Relaxed structures from a DFT study of these cases:
- (diisopropylamino)silane adsorbed on a full inhibitor layer of (dimethylamino)trimethylsilane (bound by SiMe3(NMe2) → SiC5H14N* + ½ H2; 2.0 per nm²) on bare Mo(110)
- the reaction SiH3(NiPr2) → SiH2(NiPr2)* + H* (SiH3(NiPr2) = (diisopropylamino)silane) at a full inhibitor layer of (dimethylamino)trimethylsilane (bound by SiMe3(NMe2) → SiC5H14N* + ½ H2; 2.0 per nm²) on bare Mo(110)
- (diisopropylamino)silane adsorbed on a full inhibitor layer of (dimethylamino)trimethylsilane (bound by SiMe3(NMe2) → SiC5H14N* + ½ H2; 2.0 per nm²), less one molecule per cell, on bare Mo(110)
- the reaction SiH3(NiPr2) → SiH2(NiPr2)* + H* (SiH3(NiPr2) = (diisopropylamino)silane) at a full inhibitor layer of (dimethylamino)trimethylsilane (bound by SiMe3(NMe2) → SiC5H14N* + ½ H2; 2.0 per nm²), less one molecule per cell, on bare Mo(110)

They can include metastable forms and reference structures, such as a clean host or a free molecule. Learned potentials proposed many of the starting structures, and made any amorphous part.

A slab (C21H59Mo88N4Si4), relaxed in r2SCAN+rVV10 with the first 44 atoms held:
176
Lattice="12.9631 0 0 -6.1003 11.8623 0 0 0 27.5" pbc="T T F"
Mo 6.482 0 6
Mo 9.15 0.539 6
Mo 11.819 1.078 6
Mo 1.525 1.618 6
Mo 4.194 2.157 6
Mo 6.863 2.696 6
Mo 9.532 3.235 6
Mo -0.762 3.774 6
Mo 1.906 4.314 6
Mo 4.575 4.853 6
Mo 7.244 5.392 6
Mo -3.05 5.931 6
Mo -0.381 6.47 6
Mo 2.288 7.01 6
Mo 4.957 7.549 6
Mo 7.625 8.088 6
Mo -2.669 8.627 6
Mo 0 9.166 6
Mo 2.669 9.706 6
Mo 5.338 10.245 6
Mo -4.957 10.784 6
Mo -2.288 11.323 6
Mo 0 0 8.223
Mo 2.669 0.539 8.223
Mo 5.338 1.078 8.223
Mo 8.007 1.618 8.223
Mo 10.676 2.157 8.223
Mo 0.381 2.696 8.223
Mo 3.05 3.235 8.223
Mo 5.719 3.774 8.223
Mo 8.388 4.314 8.223
Mo -1.906 4.853 8.223
Mo 0.763 5.392 8.223
Mo 3.431 5.931 8.223
Mo 6.1 6.47 8.223
Mo 8.769 7.01 8.223
Mo -1.525 7.549 8.223
Mo 1.144 8.088 8.223
Mo 3.813 8.627 8.223
Mo 6.482 9.166 8.223
Mo -3.813 9.706 8.223
Mo -1.144 10.245 8.223
Mo 1.525 10.784 8.223
Mo 4.194 11.323 8.223
Mo -0.755 3.761 10.424
Mo 4.961 7.544 10.447
Mo 7.602 8.1 10.444
Mo -0.007 9.17 10.449
Mo -2.287 11.318 10.449
Mo 6.479 0.005 10.455
Mo 9.146 0.538 10.457
Mo 11.823 1.086 10.453
Mo 1.535 1.626 10.468
Mo 4.193 2.14 10.468
Mo 6.877 2.712 10.475
Mo 9.533 3.239 10.472
Mo 1.903 4.31 10.467
Mo 4.577 4.845 10.459
Mo 7.245 5.396 10.478
Mo 9.892 5.924 10.472
Mo -0.384 6.461 10.47
Mo 2.302 7.031 10.458
Mo -2.684 8.614 10.471
Mo 2.672 9.711 10.461
Mo 5.332 10.224 10.455
Mo -4.945 10.8 10.465
Mo -0.011 0.033 12.572
Mo 5.322 1.075 12.588
Mo 8.031 1.609 12.598
Mo 10.724 2.222 12.582
Mo 3.024 3.299 12.622
Mo 5.699 3.777 12.593
Mo -1.929 4.853 12.576
Mo 0.78 5.431 12.571
Mo 3.457 5.972 12.58
Mo 6.129 6.457 12.586
Mo 8.809 6.953 12.631
Mo -1.512 7.601 12.643
Mo 1.14 8.101 12.584
Mo 6.492 9.156 12.563
Mo -3.811 9.698 12.584
Mo -1.132 10.221 12.565
Mo 1.518 10.748 12.628
Mo 4.18 11.392 12.566
Mo 2.662 0.512 12.697
Mo 0.419 2.68 12.665
Mo 3.79 8.626 12.721
Mo 8.334 4.226 12.797
C -2.626 6.405 14.347
C 2.615 11.514 14.443
H -1.951 5.48 14.505
H 3.719 11.795 14.542
C 1.562 3.194 14.581
H 2.652 3.512 14.673
H -1.969 7.198 14.799
H 8.235 0.529 14.919
H 4.843 0.28 15.044
H 1.059 4.06 15.042
H 5.95 8.792 15.007
H 12.412 0.382 15.073
N 2.742 0.529 15.107
N 3.84 8.901 15.102
N 8.513 4.286 15.231
H 4.307 1.96 15.286
H 9.144 2.274 15.34
H 0.671 8.424 15.306
H -2.84 10.351 15.274
H 5.313 10.422 15.265
H -4.583 10.671 15.305
H 10.461 3.441 15.381
H 4.449 6.907 15.431
H 6.862 6.959 15.413
H 2.699 7.139 15.399
C 4.099 0.921 15.55
H 6.44 4.693 15.463
C 5.175 9.376 15.524
H 6.887 2.99 15.578
Si 2.566 10.085 15.645
C -3.613 11.037 15.646
Si 1.509 1.721 15.712
C 9.445 3.247 15.732
Si 9.12 5.935 15.681
C 3.639 7.579 15.732
C 7.195 4.005 15.847
C -0.143 0.882 15.958
H 8.034 8.102 16.038
C 0.947 9.222 16.002
H 0.142 9.963 15.952
C 7.7 7.063 16.103
H 12.093 1.656 16.228
H 4.22 0.788 16.634
H 5.322 9.241 16.605
H -3.582 11.032 16.747
H 12.872 0.165 16.784
H 9.438 3.204 16.829
H 3.65 7.667 16.829
H 7.243 4.083 16.944
H 0.969 8.81 17.017
H 1.077 4.868 17.139
H 7.356 6.871 17.125
H -1.997 5.164 17.218
H 1.696 6.516 17.215
H 3.713 5.011 17.281
C -2.894 5.779 17.3
H -0.035 6.247 17.25
C 3.11 10.742 17.328
H 3.998 11.376 17.272
C 2.018 2.168 17.468
H 2.913 2.789 17.522
C 0.922 5.848 17.591
H -2.582 6.781 17.612
H 2.297 11.349 17.739
H 1.209 2.727 17.945
H 5.175 5.798 17.894
H 3.306 9.942 18.049
H 2.186 1.276 18.08
H 9.447 5.37 18.102
C 4.297 5.213 18.182
H 4.643 4.258 18.586
H 3.135 6.904 18.778
C 0.967 5.762 19.114
C 3.462 5.959 19.224
H 0.198 5.047 19.429
H -0.357 7.454 19.423
H 1.353 7.878 19.476
N 2.247 5.218 19.592
C 0.626 7.11 19.754
H 5.17 6.919 20.151
C 4.307 6.316 20.445
H 1.04 3.15 20.563
H 3.474 3.103 20.564
Si 2.271 3.956 20.753
H 0.617 7.031 20.843
H 4.691 5.417 20.935
H 3.721 6.877 21.174
H 2.294 4.398 22.18

A slab (C21H59Mo88N4Si4), relaxed in r2SCAN+rVV10 with the first 44 atoms held:
176
Lattice="12.9631 0 0 -6.1003 11.8623 0 0 0 27.5" pbc="T T F"
Mo 6.482 0 6
Mo 9.15 0.539 6
Mo 11.819 1.078 6
Mo 1.525 1.618 6
Mo 4.194 2.157 6
Mo 6.863 2.696 6
Mo 9.532 3.235 6
Mo -0.762 3.774 6
Mo 1.906 4.314 6
Mo 4.575 4.853 6
Mo 7.244 5.392 6
Mo -3.05 5.931 6
Mo -0.381 6.47 6
Mo 2.288 7.01 6
Mo 4.957 7.549 6
Mo 7.625 8.088 6
Mo -2.669 8.627 6
Mo 0 9.166 6
Mo 2.669 9.706 6
Mo 5.338 10.245 6
Mo -4.957 10.784 6
Mo -2.288 11.323 6
Mo 0 0 8.223
Mo 2.669 0.539 8.223
Mo 5.338 1.078 8.223
Mo 8.007 1.618 8.223
Mo 10.676 2.157 8.223
Mo 0.381 2.696 8.223
Mo 3.05 3.235 8.223
Mo 5.719 3.774 8.223
Mo 8.388 4.314 8.223
Mo -1.906 4.853 8.223
Mo 0.763 5.392 8.223
Mo 3.431 5.931 8.223
Mo 6.1 6.47 8.223
Mo 8.769 7.01 8.223
Mo -1.525 7.549 8.223
Mo 1.144 8.088 8.223
Mo 3.813 8.627 8.223
Mo 6.482 9.166 8.223
Mo -3.813 9.706 8.223
Mo -1.144 10.245 8.223
Mo 1.525 10.784 8.223
Mo 4.194 11.323 8.223
Mo 11.823 1.085 10.45
Mo -0.753 3.76 10.424
Mo 4.961 7.543 10.446
Mo 7.602 8.099 10.444
Mo -0.006 9.17 10.445
Mo -2.287 11.318 10.45
Mo 6.481 0.008 10.456
Mo 9.146 0.538 10.454
Mo 1.535 1.626 10.466
Mo 4.194 2.139 10.466
Mo 6.878 2.715 10.474
Mo 9.532 3.237 10.471
Mo 1.904 4.313 10.464
Mo 4.579 4.848 10.457
Mo 7.246 5.397 10.477
Mo 9.893 5.924 10.469
Mo -0.383 6.463 10.467
Mo 2.302 7.032 10.457
Mo -2.684 8.615 10.469
Mo 2.673 9.711 10.461
Mo 5.333 10.221 10.455
Mo -4.944 10.8 10.465
Mo -0.007 0.035 12.573
Mo 5.32 1.078 12.586
Mo 8.036 1.605 12.607
Mo 10.726 2.221 12.581
Mo 3.028 3.305 12.61
Mo 5.705 3.78 12.592
Mo -1.929 4.852 12.569
Mo 0.784 5.429 12.574
Mo 3.463 5.979 12.582
Mo 6.129 6.459 12.592
Mo 8.807 6.954 12.627
Mo -1.513 7.606 12.634
Mo 1.139 8.102 12.583
Mo 6.491 9.155 12.562
Mo -3.812 9.703 12.582
Mo -1.137 10.226 12.568
Mo 1.513 10.748 12.623
Mo 4.184 11.391 12.563
Mo 2.656 0.517 12.705
Mo 0.415 2.679 12.658
Mo 3.782 8.628 12.733
Mo 8.338 4.219 12.804
C -2.62 6.419 14.329
C 2.611 11.55 14.418
H -1.943 5.495 14.488
H 3.722 11.8 14.529
C 1.541 3.26 14.553
H 2.64 3.549 14.643
H -1.959 7.212 14.775
H 8.25 0.58 14.889
H 1.065 4.136 15.03
H 4.829 0.344 15.069
H 12.421 0.38 15.117
N 2.729 0.594 15.118
H 5.886 8.738 15.068
N 3.781 8.912 15.124
N 8.577 4.283 15.242
H 4.295 2.028 15.274
H 9.268 2.288 15.341
H 0.6 8.517 15.311
H -2.848 10.422 15.329
H 5.299 10.39 15.283
H -4.593 10.736 15.341
H 10.551 3.495 15.359
H 4.315 6.897 15.449
H 6.861 6.907 15.417
H 6.5 4.638 15.521
H 2.573 7.194 15.457
C 4.084 0.995 15.559
H 6.991 2.946 15.622
C 5.125 9.353 15.564
Si 2.532 10.133 15.64
Si 1.484 1.79 15.689
C 9.546 3.272 15.726
Si 9.147 5.947 15.68
C -3.626 11.112 15.682
C 3.536 7.599 15.768
C 7.28 3.968 15.885
H 0.104 10.072 15.94
C -0.153 0.937 15.976
H 8.003 8.086 16.036
C 0.891 9.313 16.001
C 7.698 7.038 16.104
H 12.064 1.706 16.203
H 4.199 0.883 16.646
H 5.245 9.238 16.649
H -0.088 0.265 16.838
H 9.558 3.231 16.824
H -3.604 11.132 16.783
H 3.576 7.689 16.863
H 7.354 4.047 16.98
H 0.899 8.913 17.021
H 7.36 6.84 17.127
H -1.881 5.292 17.152
H 3.979 11.434 17.239
C -2.818 5.839 17.273
C 3.075 10.824 17.307
C 2.008 2.318 17.421
H 2.894 2.955 17.401
H 4.196 5.3 17.434
H -2.565 6.859 17.582
H 2.273 11.466 17.686
H 1.684 6.894 17.81
H 1.193 2.893 17.871
H 5.071 3.872 18.014
H 2.209 1.471 18.083
H 1.415 5.172 18.071
H 9.583 5.383 18.093
H 3.246 10.044 18.054
C 4.719 4.869 18.291
H 5.604 5.482 18.49
C 1.241 6.166 18.489
H 0.161 6.331 18.511
H 4.766 8.172 18.87
H 2.945 4.196 19.244
C 3.812 4.802 19.518
N 3.299 6.125 19.902
C 1.838 6.296 19.89
Si 4.333 7.474 20.121
H 1.652 7.32 20.234
H 4.814 3.089 20.393
H 1.279 4.31 20.588
C 4.511 4.099 20.68
H 5.59 7.062 20.799
C 1.146 5.355 20.875
H 0.072 5.554 20.896
H 3.605 8.471 20.945
H 5.406 4.646 20.985
H 3.846 4.03 21.542
H 1.545 5.488 21.881

A slab (C21H59Mo88N4Si4), relaxed in r2SCAN+rVV10 with the first 44 atoms held:
176
Lattice="12.9631 0 0 -6.1003 11.8623 0 0 0 27.5" pbc="T T F"
Mo 6.482 0 6
Mo 9.15 0.539 6
Mo 11.819 1.078 6
Mo 1.525 1.618 6
Mo 4.194 2.157 6
Mo 6.863 2.696 6
Mo 9.532 3.235 6
Mo -0.762 3.774 6
Mo 1.906 4.314 6
Mo 4.575 4.853 6
Mo 7.244 5.392 6
Mo -3.05 5.931 6
Mo -0.381 6.47 6
Mo 2.288 7.01 6
Mo 4.957 7.549 6
Mo 7.625 8.088 6
Mo -2.669 8.627 6
Mo 0 9.166 6
Mo 2.669 9.706 6
Mo 5.338 10.245 6
Mo -4.957 10.784 6
Mo -2.288 11.323 6
Mo 0 0 8.223
Mo 2.669 0.539 8.223
Mo 5.338 1.078 8.223
Mo 8.007 1.618 8.223
Mo 10.676 2.157 8.223
Mo 0.381 2.696 8.223
Mo 3.05 3.235 8.223
Mo 5.719 3.774 8.223
Mo 8.388 4.314 8.223
Mo -1.906 4.853 8.223
Mo 0.763 5.392 8.223
Mo 3.431 5.931 8.223
Mo 6.1 6.47 8.223
Mo 8.769 7.01 8.223
Mo -1.525 7.549 8.223
Mo 1.144 8.088 8.223
Mo 3.813 8.627 8.223
Mo 6.482 9.166 8.223
Mo -3.813 9.706 8.223
Mo -1.144 10.245 8.223
Mo 1.525 10.784 8.223
Mo 4.194 11.323 8.223
Mo 9.141 0.54 10.448
Mo 9.562 3.241 10.437
Mo -0.741 3.767 10.437
Mo 1.915 4.298 10.449
Mo -0.372 6.442 10.402
Mo 4.97 7.556 10.449
Mo -4.98 10.788 10.449
Mo 11.817 1.066 10.463
Mo 1.537 1.611 10.474
Mo 4.217 2.161 10.47
Mo 6.862 2.703 10.474
Mo 4.569 4.848 10.466
Mo 7.239 5.396 10.481
Mo 9.914 5.92 10.475
Mo 2.305 7.028 10.464
Mo 7.636 8.11 10.455
Mo -2.666 8.635 10.456
Mo 0.009 9.159 10.453
Mo 2.681 9.728 10.454
Mo 5.343 10.226 10.46
Mo -2.306 11.313 10.475
Mo 0.363 11.846 10.46
Mo 8.035 1.636 12.544
Mo 12.947 0.004 12.625
Mo 2.658 0.539 12.569
Mo 5.298 1.075 12.609
Mo 10.69 2.204 12.563
Mo 0.332 2.71 12.63
Mo 2.971 3.294 12.61
Mo -1.95 4.842 12.626
Mo 0.766 5.39 12.596
Mo 3.48 5.987 12.56
Mo 6.123 6.454 12.566
Mo -1.482 7.581 12.615
Mo 1.197 8.132 12.566
Mo 6.476 9.143 12.59
Mo 1.525 10.779 12.63
Mo 4.145 11.35 12.641
Mo 8.299 4.258 12.723
Mo 8.829 6.993 12.681
Mo 3.81 8.65 12.728
Mo -3.819 9.672 12.663
Mo -1.105 10.289 12.726
Mo 5.695 3.761 12.78
H 0.116 6.934 13.599
C 9.49 5.369 14.133
C 1.228 3.771 14.391
H 9.13 6.384 14.54
H -3.721 9.684 14.514
C 2.822 11.471 14.522
H 1.689 11.58 14.526
H 2.344 3.687 14.576
H 1.046 4.888 14.581
Si -2.276 8.844 14.569
H -1.309 10.317 14.555
H 4.808 1.302 14.843
H -5.455 11.838 14.772
H 9.225 0.6 14.89
H 6.612 1.365 14.89
H 6.013 8.212 14.894
N 5.651 3.242 15.037
H 9.994 4.995 15.032
Si 7.322 4.07 15.074
N 3.975 8.769 15.129
H 4.081 6.675 15.19
H 5.734 9.946 15.179
C 5.696 1.805 15.291
H 11.158 2.8 15.411
H -1.131 6.16 15.479
H 2.466 7.327 15.494
C 5.405 8.941 15.456
H 2.855 0.589 15.637
H 12.147 0.678 15.567
H 6.211 6.283 15.572
H 0.716 9.318 15.631
C 0.212 0.362 15.743
H 4.467 4.856 15.7
H 0.08 7.403 15.688
C 3.527 7.479 15.689
H 3.69 3.275 15.759
Si 3.047 10.174 15.818
C 4.628 3.806 15.916
Si 0.605 3.08 16.044
H 8.608 2.09 16.089
C 6.947 5.646 16.063
H 7.848 6.245 16.19
C -0.617 6.767 16.226
N 1.014 1.417 16.284
C -1.241 3.186 16.267
N -2.355 8.548 16.285
H 7.913 8.75 16.34
H 5.66 1.567 16.364
C 8.236 3.065 16.403
H -1.552 4.218 16.423
C 1.383 9.616 16.443
H -3.26 10.38 16.445
H 7.077 11.347 16.402
C 2.365 0.988 16.544
H 5.6 8.778 16.523
H 9.092 3.643 16.755
H 3.721 7.417 16.772
H 2.975 1.805 16.922
H -0.047 6.11 16.883
H 0.923 10.49 16.919
H 4.909 3.691 16.974
H 1.891 4.975 17.089
H 6.57 5.404 17.063
C -1.588 7.567 17.065
C -3.172 9.494 17.073
H 4.924 11.275 17.108
H 11.438 2.615 17.157
H 9.821 6.055 17.183
H 1.43 8.819 17.188
H 2.369 0.201 17.303
H 7.57 2.918 17.262
C -4.6 9.001 17.302
C 3.954 10.831 17.323
C 1.451 4.037 17.437
H -0.982 8.122 17.794
H 7.761 9.784 17.775
H 3.328 11.608 17.771
H 2.246 3.461 17.913
C -2.468 6.591 17.855
H 8.315 8.117 17.938
H 4.098 10.055 18.081
H 0.725 4.279 18.218
H -1.51 10.357 18.174
H -1.835 5.857 18.361
C -2.506 9.952 18.368
H -3.07 7.083 18.617
H -3.109 10.737 18.829
H -2.415 9.149 19.101

A slab (C16H45Mo88N3Si3), relaxed in r2SCAN+rVV10 with the first 44 atoms held:
155
Lattice="12.9631 0 0 -6.1003 11.8623 0 0 0 25" pbc="T T F"
Mo 6.482 0 6
Mo 9.15 0.539 6
Mo 11.819 1.078 6
Mo 1.525 1.618 6
Mo 4.194 2.157 6
Mo 6.863 2.696 6
Mo 9.532 3.235 6
Mo -0.762 3.774 6
Mo 1.906 4.314 6
Mo 4.575 4.853 6
Mo 7.244 5.392 6
Mo -3.05 5.931 6
Mo -0.381 6.47 6
Mo 2.288 7.01 6
Mo 4.957 7.549 6
Mo 7.625 8.088 6
Mo -2.669 8.627 6
Mo 0 9.166 6
Mo 2.669 9.706 6
Mo 5.338 10.245 6
Mo -4.957 10.784 6
Mo -2.288 11.323 6
Mo 0 0 8.223
Mo 2.669 0.539 8.223
Mo 5.338 1.078 8.223
Mo 8.007 1.618 8.223
Mo 10.676 2.157 8.223
Mo 0.381 2.696 8.223
Mo 3.05 3.235 8.223
Mo 5.719 3.774 8.223
Mo 8.388 4.314 8.223
Mo -1.906 4.853 8.223
Mo 0.763 5.392 8.223
Mo 3.431 5.931 8.223
Mo 6.1 6.47 8.223
Mo 8.769 7.01 8.223
Mo -1.525 7.549 8.223
Mo 1.144 8.088 8.223
Mo 3.813 8.627 8.223
Mo 6.482 9.166 8.223
Mo -3.813 9.706 8.223
Mo -1.144 10.245 8.223
Mo 1.525 10.784 8.223
Mo 4.194 11.323 8.223
Mo 6.461 0.015 10.438
Mo -0.756 3.759 10.432
Mo 4.971 7.527 10.427
Mo 7.607 8.105 10.44
Mo 2.675 9.714 10.438
Mo 9.135 0.538 10.459
Mo 11.813 1.08 10.463
Mo 1.528 1.624 10.468
Mo 4.191 2.136 10.464
Mo 6.88 2.71 10.473
Mo 9.54 3.235 10.465
Mo 1.899 4.31 10.463
Mo 4.574 4.843 10.451
Mo 7.249 5.397 10.475
Mo 9.896 5.924 10.47
Mo -0.381 6.468 10.477
Mo 2.289 7.02 10.461
Mo -2.676 8.615 10.468
Mo 0 9.17 10.471
Mo 5.334 10.229 10.467
Mo -4.947 10.801 10.467
Mo -2.288 11.317 10.453
Mo 0.02 0.03 12.602
Mo 5.323 1.082 12.583
Mo 8.021 1.635 12.559
Mo 10.686 2.192 12.607
Mo 3.029 3.302 12.606
Mo 5.697 3.779 12.589
Mo -1.937 4.847 12.575
Mo 0.791 5.424 12.595
Mo 3.449 5.946 12.592
Mo 6.111 6.462 12.575
Mo 8.805 6.967 12.619
Mo 1.147 8.058 12.644
Mo 3.832 8.588 12.646
Mo 6.517 9.171 12.573
Mo -3.8 9.697 12.592
Mo -1.157 10.196 12.579
Mo 1.494 10.775 12.637
Mo 2.658 0.518 12.705
Mo 0.399 2.673 12.656
Mo -1.507 7.588 12.658
Mo 4.239 11.403 12.662
Mo 8.324 4.255 12.781
C -2.671 6.41 14.334
H 4.465 8.932 14.29
H 1.63 10.982 14.441
C 1.534 3.281 14.527
H -2.047 5.461 14.522
Si 2.968 9.95 14.505
H 4.063 11.279 14.509
H 2.629 3.59 14.619
H -2.011 7.182 14.813
H 4.892 0.438 14.995
H 1.055 4.149 15.016
N 2.784 0.641 15.104
H 12.552 0.22 15.201
H 4.318 2.114 15.216
N 8.421 4.32 15.184
H 9.061 2.308 15.315
H 6.709 7.068 15.264
H 10.369 3.486 15.395
H 6.339 4.716 15.372
H -2.729 10.491 15.361
H -4.482 10.751 15.378
C 4.142 1.075 15.501
H 6.801 3.013 15.513
Si 8.987 5.991 15.616
Si 1.52 1.818 15.686
C 9.344 3.286 15.715
C -3.526 11.164 15.701
C 7.092 4.035 15.774
H 3.888 7.837 15.855
H 7.896 8.162 15.939
H 0.149 10.459 15.946
C -0.085 0.911 15.987
C 7.544 7.126 15.967
H 8.107 0.399 16.13
H 12.074 1.645 16.092
N 2.785 9.551 16.168
H 4.299 0.96 16.581
H 1.684 7.085 16.581
C 3.435 8.346 16.711
H 9.302 3.248 16.811
H -3.495 11.211 16.8
H -0.02 0.345 16.922
H 7.119 4.124 16.871
C 0.469 10.104 16.928
H 7.17 6.923 16.977
H 0.221 9.045 16.993
C 1.972 10.33 17.118
C 2.31 11.818 17.081
H 9.484 0.115 17.203
H -2.139 5.333 17.206
H 5.307 9.323 17.175
H 2.954 3.042 17.348
C 9.889 5.893 17.265
C 2.439 7.361 17.32
C 2.061 2.415 17.388
H 2.963 6.453 17.631
H -2.827 6.911 17.58
C 4.56 8.706 17.68
H -0.099 10.644 17.693
H 1.257 3.023 17.814
H 7.882 0.485 17.879
H 2.248 1.594 18.086
H 9.274 5.452 18.054
H 5.05 7.803 18.052
H 2.237 9.967 18.116
H 1.936 7.769 18.2
H 4.187 9.258 18.546

A slab (C16H45Mo88N3Si3), relaxed in r2SCAN+rVV10 with the first 44 atoms held:
155
Lattice="12.9631 0 0 -6.1003 11.8623 0 0 0 25" pbc="T T F"
Mo 6.482 0 6
Mo 9.15 0.539 6
Mo 11.819 1.078 6
Mo 1.525 1.618 6
Mo 4.194 2.157 6
Mo 6.863 2.696 6
Mo 9.532 3.235 6
Mo -0.762 3.774 6
Mo 1.906 4.314 6
Mo 4.575 4.853 6
Mo 7.244 5.392 6
Mo -3.05 5.931 6
Mo -0.381 6.47 6
Mo 2.288 7.01 6
Mo 4.957 7.549 6
Mo 7.625 8.088 6
Mo -2.669 8.627 6
Mo 0 9.166 6
Mo 2.669 9.706 6
Mo 5.338 10.245 6
Mo -4.957 10.784 6
Mo -2.288 11.323 6
Mo 0 0 8.223
Mo 2.669 0.539 8.223
Mo 5.338 1.078 8.223
Mo 8.007 1.618 8.223
Mo 10.676 2.157 8.223
Mo 0.381 2.696 8.223
Mo 3.05 3.235 8.223
Mo 5.719 3.774 8.223
Mo 8.388 4.314 8.223
Mo -1.906 4.853 8.223
Mo 0.763 5.392 8.223
Mo 3.431 5.931 8.223
Mo 6.1 6.47 8.223
Mo 8.769 7.01 8.223
Mo -1.525 7.549 8.223
Mo 1.144 8.088 8.223
Mo 3.813 8.627 8.223
Mo 6.482 9.166 8.223
Mo -3.813 9.706 8.223
Mo -1.144 10.245 8.223
Mo 1.525 10.784 8.223
Mo 4.194 11.323 8.223
Mo 6.459 0.015 10.438
Mo -0.754 3.756 10.434
Mo 4.576 4.839 10.445
Mo 4.968 7.531 10.433
Mo 7.606 8.105 10.433
Mo 5.346 10.227 10.44
Mo 9.135 0.536 10.462
Mo 11.812 1.077 10.465
Mo 1.528 1.621 10.464
Mo 4.192 2.136 10.461
Mo 6.882 2.714 10.473
Mo 9.542 3.235 10.463
Mo 1.902 4.31 10.459
Mo 7.253 5.399 10.47
Mo 9.894 5.921 10.469
Mo -0.384 6.467 10.477
Mo 2.29 7.014 10.462
Mo -2.675 8.613 10.469
Mo 0.005 9.169 10.478
Mo 2.689 9.717 10.455
Mo -4.943 10.803 10.464
Mo -2.287 11.313 10.455
Mo 0.033 0.038 12.595
Mo 5.315 1.089 12.572
Mo 8.018 1.645 12.56
Mo 10.684 2.191 12.612
Mo 3.029 3.3 12.593
Mo 5.679 3.803 12.582
Mo -1.954 4.837 12.583
Mo 0.778 5.404 12.596
Mo 3.446 5.97 12.612
Mo 6.105 6.502 12.568
Mo 8.806 6.973 12.62
Mo 3.814 8.639 12.639
Mo 6.512 9.175 12.571
Mo -3.791 9.699 12.588
Mo -1.169 10.2 12.587
Mo 1.473 10.795 12.638
Mo 2.644 0.524 12.719
Mo 0.391 2.671 12.651
Mo -1.513 7.572 12.662
Mo 1.119 8.05 12.659
Mo 4.258 11.394 12.69
Mo 8.31 4.266 12.773
H 2.817 7.459 13.746
C -2.684 6.389 14.342
C 1.531 3.363 14.484
H -2.069 5.432 14.53
Si 3.03 10.134 14.496
H 1.573 10.946 14.47
H 4.038 11.627 14.475
H 2.625 3.689 14.566
H -2.019 7.154 14.822
H 4.844 0.372 15.026
H 1.045 4.24 14.958
N 2.749 0.695 15.116
H 4.36 2.082 15.194
N 8.343 4.333 15.173
H 12.506 0.405 15.331
H 8.865 2.288 15.325
H 6.278 4.832 15.331
H 6.738 7.134 15.292
H 10.238 3.393 15.398
H -2.877 10.518 15.4
H -4.612 10.875 15.429
C 4.129 1.063 15.51
H 6.655 3.106 15.45
Si 8.972 5.979 15.625
Si 1.54 1.938 15.69
C 9.203 3.254 15.716
C 6.99 4.109 15.735
H 4.702 8.615 15.74
C -3.632 11.24 15.737
C 7.571 7.159 15.998
H 7.958 8.183 15.98
H 0.27 10.007 16.018
C -0.088 1.111 16.081
H -0.856 1.885 16.174
N 3.052 9.761 16.169
H 7.761 0.327 16.299
H 2.972 7.069 16.535
H 4.273 0.975 16.595
C 4.138 8.888 16.641
H 9.156 3.226 16.812
H 6.999 4.176 16.833
H -3.588 11.305 16.835
H -0.016 0.593 17.043
H 7.192 6.954 17.005
H 0.723 8.582 16.954
C 0.693 9.673 16.969
H 5.497 10.506 17.071
H 3.065 3.193 17.245
H -2.178 5.221 17.196
C 2.096 10.25 17.171
C 2.065 11.777 17.228
C 2.163 2.587 17.344
C 9.876 5.821 17.267
C 3.613 7.59 17.25
H 9.172 0.314 17.367
H 4.446 6.931 17.51
H -2.793 6.823 17.594
C 5.097 9.623 17.573
H 1.387 3.226 17.778
H 0.027 9.995 17.774
H 5.931 8.974 17.853
H 7.533 0.261 18.051
H 2.364 1.79 18.065
H 9.246 5.396 18.053
H 2.459 9.897 18.142
H 3.039 7.772 18.163
H 4.605 9.945 18.495
